Relaxed structures from a DFT study of HI adsorbed on Si-terminated NbSi2(10-12)

They can include metastable forms and reference structures, such as a clean host or a free molecule. Learned potentials proposed many of the starting structures, and made any amorphous part.

A slab (HINb27Si60), relaxed in rev-vdW-DF2 with the first 45 atoms held:
89
Lattice="14.3393 0 0 -4.658 10.7008 0 0 0 25" pbc="T T F"
Si 10.837 1.617 6
Si 6.56 2.243 6.037
Si -0.275 5.184 6
Si 9.787 5.81 6.037
Si 2.952 8.751 6
Si -1.325 9.377 6.037
Si 13.782 0.504 6.487
Si 2.67 4.071 6.487
Si 5.897 7.638 6.487
Nb 8.364 0.541 6.881
Si 4.105 1.081 6.863
Nb 11.592 4.108 6.881
Si 7.332 4.648 6.863
Nb 0.479 7.674 6.881
Si 10.559 8.215 6.863
Nb 0.284 2.986 7.313
Nb 3.511 6.553 7.313
Nb 6.738 10.12 7.313
Nb 1.702 0.082 7.744
Nb 4.929 3.648 7.744
Nb 8.156 7.215 7.744
Si 9.119 3.031 7.763
Si -1.993 6.598 7.763
Si 1.234 10.165 7.763
Si 12.238 1.901 8.138
Si 1.126 5.468 8.138
Si 4.353 9.035 8.138
Si 6.803 2.023 8.588
Si 2.526 2.649 8.626
Si 10.03 5.59 8.588
Si 5.753 6.216 8.626
Si -1.082 9.157 8.588
Si 8.981 9.783 8.626
Si 9.748 0.911 9.076
Si -1.364 4.478 9.076
Si 1.863 8.045 9.076
Nb 4.331 0.947 9.47
Si 0.071 1.487 9.451
Nb 7.558 4.514 9.47
Si 3.298 5.054 9.451
Nb 10.785 8.081 9.47
Si 6.525 8.621 9.451
Nb 10.589 3.393 9.901
Nb -0.523 6.96 9.901
Nb 2.704 10.526 9.901
Nb 12.011 0.494 10.312
Si 5.071 3.416 10.323
Nb 0.89 4.062 10.306
Si 8.32 7.007 10.322
Si -2.812 10.553 10.321
Nb 4.135 7.669 10.437
Si 8.219 2.299 10.733
Si 11.447 5.87 10.713
Si 0.293 9.44 10.7
Si 6.035 5.971 11.12
Si 2.722 2.424 11.237
Si 12.835 3.061 11.168
Si 1.741 6.649 11.217
Si 4.999 10.298 11.184
Si 9.197 9.57 11.259
Si 5.714 1.329 11.725
Si 8.953 4.899 11.659
Si -2.196 8.461 11.716
Nb 0.309 1.379 12.034
Nb 3.521 4.915 12.046
Nb 6.794 8.501 12.01
Si 2.394 9.037 12.107
Si 10.461 1.898 12.212
Si -0.653 5.463 12.207
Nb 3.341 0.204 12.401
Nb 6.56 3.79 12.409
Nb 9.803 7.336 12.417
Nb 7.963 0.877 12.919
Si 1.147 3.767 12.943
Nb 11.184 4.445 12.87
Nb 0.048 8.009 12.872
Si 12.285 0.2 12.961
Si 4.17 2.612 13.209
Si 4.945 6.792 13.167
Si 4.521 9.121 13.21
Si -3.69 9.761 13.234
Si 7.426 6.209 13.252
Si 12.843 2.615 13.557
Si 8.883 3.362 13.561
Si 1.606 6.099 13.591
Si -2.219 6.849 13.603
Si 0.971 10.422 13.602
I 8.797 0.975 15.775
H 3.908 10.141 16.371

A slab (HINb27Si60), relaxed in rev-vdW-DF2 with the first 45 atoms held:
89
Lattice="14.3393 0 0 -4.658 10.7008 0 0 0 25" pbc="T T F"
Si 10.837 1.617 6
Si 6.56 2.243 6.037
Si -0.275 5.184 6
Si 9.787 5.81 6.037
Si 2.952 8.751 6
Si -1.325 9.377 6.037
Si 13.782 0.504 6.487
Si 2.67 4.071 6.487
Si 5.897 7.638 6.487
Nb 8.364 0.541 6.881
Si 4.105 1.081 6.863
Nb 11.592 4.108 6.881
Si 7.332 4.648 6.863
Nb 0.479 7.674 6.881
Si 10.559 8.215 6.863
Nb 0.284 2.986 7.313
Nb 3.511 6.553 7.313
Nb 6.738 10.12 7.313
Nb 1.702 0.082 7.744
Nb 4.929 3.648 7.744
Nb 8.156 7.215 7.744
Si 9.119 3.031 7.763
Si -1.993 6.598 7.763
Si 1.234 10.165 7.763
Si 12.238 1.901 8.138
Si 1.126 5.468 8.138
Si 4.353 9.035 8.138
Si 6.803 2.023 8.588
Si 2.526 2.649 8.626
Si 10.03 5.59 8.588
Si 5.753 6.216 8.626
Si -1.082 9.157 8.588
Si 8.981 9.783 8.626
Si 9.748 0.911 9.076
Si -1.364 4.478 9.076
Si 1.863 8.045 9.076
Nb 4.331 0.947 9.47
Si 0.071 1.487 9.451
Nb 7.558 4.514 9.47
Si 3.298 5.054 9.451
Nb 10.785 8.081 9.47
Si 6.525 8.621 9.451
Nb 10.589 3.393 9.901
Nb -0.523 6.96 9.901
Nb 2.704 10.526 9.901
Nb 12.004 0.496 10.314
Si 5.084 3.424 10.32
Nb 0.894 4.061 10.309
Si 8.313 7.002 10.319
Nb 4.121 7.631 10.314
Si -2.803 10.558 10.32
Si 8.223 2.302 10.74
Si 11.449 5.871 10.708
Si 0.334 9.438 10.71
Si 12.834 3.069 11.181
Si 5.958 6 11.241
Si 1.725 6.633 11.183
Si 4.948 10.226 11.192
Si 2.728 2.433 11.252
Si 9.186 9.571 11.256
Si 5.728 1.33 11.712
Si 8.949 4.915 11.671
Si -2.179 8.463 11.712
Nb 0.312 1.387 12.036
Nb 3.539 4.947 12.035
Nb 6.771 8.516 12.028
Si 10.455 1.911 12.236
Si -0.651 5.468 12.211
Si 2.582 9.027 12.213
Nb 3.359 0.207 12.399
Nb 6.585 3.787 12.407
Nb 9.813 7.346 12.406
Si 12.273 0.234 12.947
Nb 7.981 0.887 12.941
Si 1.159 3.786 12.945
Nb 11.195 4.463 12.87
Nb 0.081 8.011 12.862
Si 4.392 7.303 12.951
Si 4.211 2.632 13.203
Si 7.428 6.211 13.199
Si -3.686 9.772 13.214
Si 4.913 9.62 13.542
Si 12.822 2.615 13.578
Si 8.907 3.391 13.579
Si 1.677 6.148 13.577
Si -2.196 6.866 13.607
Si 0.998 10.403 13.56
I 8.428 0.927 15.949
H 7.543 2.144 16.672

A slab (HINb27Si60), relaxed in rev-vdW-DF2 with the first 45 atoms held:
89
Lattice="14.3393 0 0 -4.658 10.7008 0 0 0 25" pbc="T T F"
Si 10.837 1.617 6
Si 6.56 2.243 6.037
Si -0.275 5.184 6
Si 9.787 5.81 6.037
Si 2.952 8.751 6
Si -1.325 9.377 6.037
Si 13.782 0.504 6.487
Si 2.67 4.071 6.487
Si 5.897 7.638 6.487
Nb 8.364 0.541 6.881
Si 4.105 1.081 6.863
Nb 11.592 4.108 6.881
Si 7.332 4.648 6.863
Nb 0.479 7.674 6.881
Si 10.559 8.215 6.863
Nb 0.284 2.986 7.313
Nb 3.511 6.553 7.313
Nb 6.738 10.12 7.313
Nb 1.702 0.082 7.744
Nb 4.929 3.648 7.744
Nb 8.156 7.215 7.744
Si 9.119 3.031 7.763
Si -1.993 6.598 7.763
Si 1.234 10.165 7.763
Si 12.238 1.901 8.138
Si 1.126 5.468 8.138
Si 4.353 9.035 8.138
Si 6.803 2.023 8.588
Si 2.526 2.649 8.626
Si 10.03 5.59 8.588
Si 5.753 6.216 8.626
Si -1.082 9.157 8.588
Si 8.981 9.783 8.626
Si 9.748 0.911 9.076
Si -1.364 4.478 9.076
Si 1.863 8.045 9.076
Nb 4.331 0.947 9.47
Si 0.071 1.487 9.451
Nb 7.558 4.514 9.47
Si 3.298 5.054 9.451
Nb 10.785 8.081 9.47
Si 6.525 8.621 9.451
Nb 10.589 3.393 9.901
Nb -0.523 6.96 9.901
Nb 2.704 10.526 9.901
Nb 12.007 0.496 10.305
Si 5.083 3.42 10.32
Nb 0.893 4.06 10.309
Si 8.325 6.993 10.346
Nb 4.115 7.628 10.305
Si -2.798 10.556 10.325
Si 8.222 2.304 10.708
Si 11.441 5.869 10.713
Si 0.342 9.435 10.708
Si 12.83 3.071 11.177
Si 5.937 5.977 11.2
Si 1.723 6.637 11.177
Si 4.945 10.207 11.183
Si 2.724 2.43 11.258
Si 9.145 9.546 11.268
Si 5.718 1.322 11.702
Si 8.921 4.906 11.742
Si -2.155 8.422 11.698
Nb 0.301 1.395 12.032
Nb 3.533 4.948 12.032
Nb 6.738 8.509 12.036
Si 10.454 1.904 12.211
Si -0.638 5.453 12.206
Si 2.583 9.031 12.21
Nb 3.381 0.202 12.4
Nb 6.584 3.759 12.405
Nb 9.819 7.341 12.479
Si 12.223 0.227 12.941
Nb 7.967 0.886 12.866
Si 1.158 3.795 12.948
Nb 11.192 4.449 12.863
Si 4.379 7.356 12.938
Nb 0.089 8.019 12.869
Si -3.595 9.842 13.103
Si 4.215 2.638 13.201
Si 7.284 6.188 13.195
Si 12.796 2.584 13.575
Si 8.929 3.283 13.612
Si 1.706 6.168 13.572
Si -2.14 6.826 13.6
Si 4.907 9.722 13.581
Si 1.049 10.428 13.603
I 8.961 7.771 15.378
H 10.324 8.19 16.261

A slab (HINb27Si60), relaxed in rev-vdW-DF2 with the first 45 atoms held:
89
Lattice="14.3393 0 0 -4.658 10.7008 0 0 0 25" pbc="T T F"
Si 10.837 1.617 6
Si 6.56 2.243 6.037
Si -0.275 5.184 6
Si 9.787 5.81 6.037
Si 2.952 8.751 6
Si -1.325 9.377 6.037
Si 13.782 0.504 6.487
Si 2.67 4.071 6.487
Si 5.897 7.638 6.487
Nb 8.364 0.541 6.881
Si 4.105 1.081 6.863
Nb 11.592 4.108 6.881
Si 7.332 4.648 6.863
Nb 0.479 7.674 6.881
Si 10.559 8.215 6.863
Nb 0.284 2.986 7.313
Nb 3.511 6.553 7.313
Nb 6.738 10.12 7.313
Nb 1.702 0.082 7.744
Nb 4.929 3.648 7.744
Nb 8.156 7.215 7.744
Si 9.119 3.031 7.763
Si -1.993 6.598 7.763
Si 1.234 10.165 7.763
Si 12.238 1.901 8.138
Si 1.126 5.468 8.138
Si 4.353 9.035 8.138
Si 6.803 2.023 8.588
Si 2.526 2.649 8.626
Si 10.03 5.59 8.588
Si 5.753 6.216 8.626
Si -1.082 9.157 8.588
Si 8.981 9.783 8.626
Si 9.748 0.911 9.076
Si -1.364 4.478 9.076
Si 1.863 8.045 9.076
Nb 4.331 0.947 9.47
Si 0.071 1.487 9.451
Nb 7.558 4.514 9.47
Si 3.298 5.054 9.451
Nb 10.785 8.081 9.47
Si 6.525 8.621 9.451
Nb 10.589 3.393 9.901
Nb -0.523 6.96 9.901
Nb 2.704 10.526 9.901
Nb 12.005 0.497 10.314
Si 5.086 3.427 10.317
Nb 0.894 4.06 10.308
Si 8.315 7.004 10.316
Nb 4.122 7.63 10.312
Si -2.803 10.558 10.319
Si 8.222 2.301 10.741
Si 11.45 5.875 10.706
Si 0.333 9.438 10.707
Si 2.729 2.434 11.245
Si 12.837 3.067 11.177
Si 5.955 6.004 11.248
Si 1.726 6.63 11.179
Si 4.949 10.215 11.18
Si 9.185 9.572 11.254
Si 5.722 1.342 11.716
Si 8.948 4.918 11.675
Si -2.18 8.463 11.712
Nb 0.314 1.386 12.037
Nb 3.542 4.95 12.035
Nb 6.771 8.518 12.031
Si 10.461 1.905 12.233
Si -0.649 5.463 12.208
Si 2.6 9.013 12.207
Nb 3.356 0.21 12.396
Nb 6.583 3.79 12.403
Nb 9.813 7.346 12.404
Si 12.276 0.233 12.949
Nb 7.977 0.88 12.939
Si 1.166 3.785 12.944
Nb 11.201 4.462 12.86
Nb 0.078 8 12.859
Si 4.398 7.332 12.953
Si 4.184 2.644 13.204
Si 7.428 6.21 13.203
Si -3.688 9.772 13.213
Si 4.954 9.696 13.548
Si 0.994 10.36 13.517
Si 12.822 2.614 13.573
Si 8.933 3.384 13.573
Si 1.686 6.148 13.575
Si -2.195 6.862 13.604
I 7.669 1.519 15.877
H 7.203 0.119 16.653

A slab (HINb27Si60), relaxed in rev-vdW-DF2 with the first 45 atoms held:
89
Lattice="14.3393 0 0 -4.658 10.7008 0 0 0 25" pbc="T T F"
Si 10.837 1.617 6
Si 6.56 2.243 6.037
Si -0.275 5.184 6
Si 9.787 5.81 6.037
Si 2.952 8.751 6
Si -1.325 9.377 6.037
Si 13.782 0.504 6.487
Si 2.67 4.071 6.487
Si 5.897 7.638 6.487
Nb 8.364 0.541 6.881
Si 4.105 1.081 6.863
Nb 11.592 4.108 6.881
Si 7.332 4.648 6.863
Nb 0.479 7.674 6.881
Si 10.559 8.215 6.863
Nb 0.284 2.986 7.313
Nb 3.511 6.553 7.313
Nb 6.738 10.12 7.313
Nb 1.702 0.082 7.744
Nb 4.929 3.648 7.744
Nb 8.156 7.215 7.744
Si 9.119 3.031 7.763
Si -1.993 6.598 7.763
Si 1.234 10.165 7.763
Si 12.238 1.901 8.138
Si 1.126 5.468 8.138
Si 4.353 9.035 8.138
Si 6.803 2.023 8.588
Si 2.526 2.649 8.626
Si 10.03 5.59 8.588
Si 5.753 6.216 8.626
Si -1.082 9.157 8.588
Si 8.981 9.783 8.626
Si 9.748 0.911 9.076
Si -1.364 4.478 9.076
Si 1.863 8.045 9.076
Nb 4.331 0.947 9.47
Si 0.071 1.487 9.451
Nb 7.558 4.514 9.47
Si 3.298 5.054 9.451
Nb 10.785 8.081 9.47
Si 6.525 8.621 9.451
Nb 10.589 3.393 9.901
Nb -0.523 6.96 9.901
Nb 2.704 10.526 9.901
Nb 12.005 0.494 10.309
Si 5.085 3.423 10.324
Nb 0.893 4.06 10.309
Si 8.313 6.992 10.323
Nb 4.121 7.628 10.308
Si -2.8 10.558 10.324
Si 8.221 2.304 10.712
Si 11.447 5.872 10.713
Si 0.336 9.437 10.712
Si 12.834 3.074 11.186
Si 1.723 6.635 11.179
Si 4.95 10.204 11.181
Si 2.724 2.432 11.26
Si 5.953 5.998 11.255
Si 9.181 9.565 11.255
Si 5.712 1.323 11.705
Si 8.937 4.893 11.709
Si -2.178 8.46 11.71
Nb 0.308 1.384 12.033
Nb 3.539 4.953 12.036
Nb 6.763 8.518 12.035
Si 10.464 1.901 12.214
Si -0.653 5.47 12.221
Si 2.576 9.037 12.217
Nb 3.358 0.204 12.408
Nb 6.586 3.771 12.408
Nb 9.811 7.339 12.41
Si 12.272 0.215 12.946
Nb 7.968 0.887 12.867
Si 1.16 3.81 12.937
Nb 11.193 4.454 12.868
Si 4.38 7.366 12.943
Nb 0.082 8.023 12.868
Si 4.217 2.64 13.204
Si 7.431 6.205 13.205
Si -3.684 9.777 13.21
Si 12.783 2.577 13.578
Si 8.92 3.296 13.605
Si 1.728 6.194 13.577
Si -2.193 6.867 13.608
Si 4.929 9.739 13.577
Si 1.032 10.437 13.608
H 1.405 2.797 14.991
I 1.853 2.4 16.551
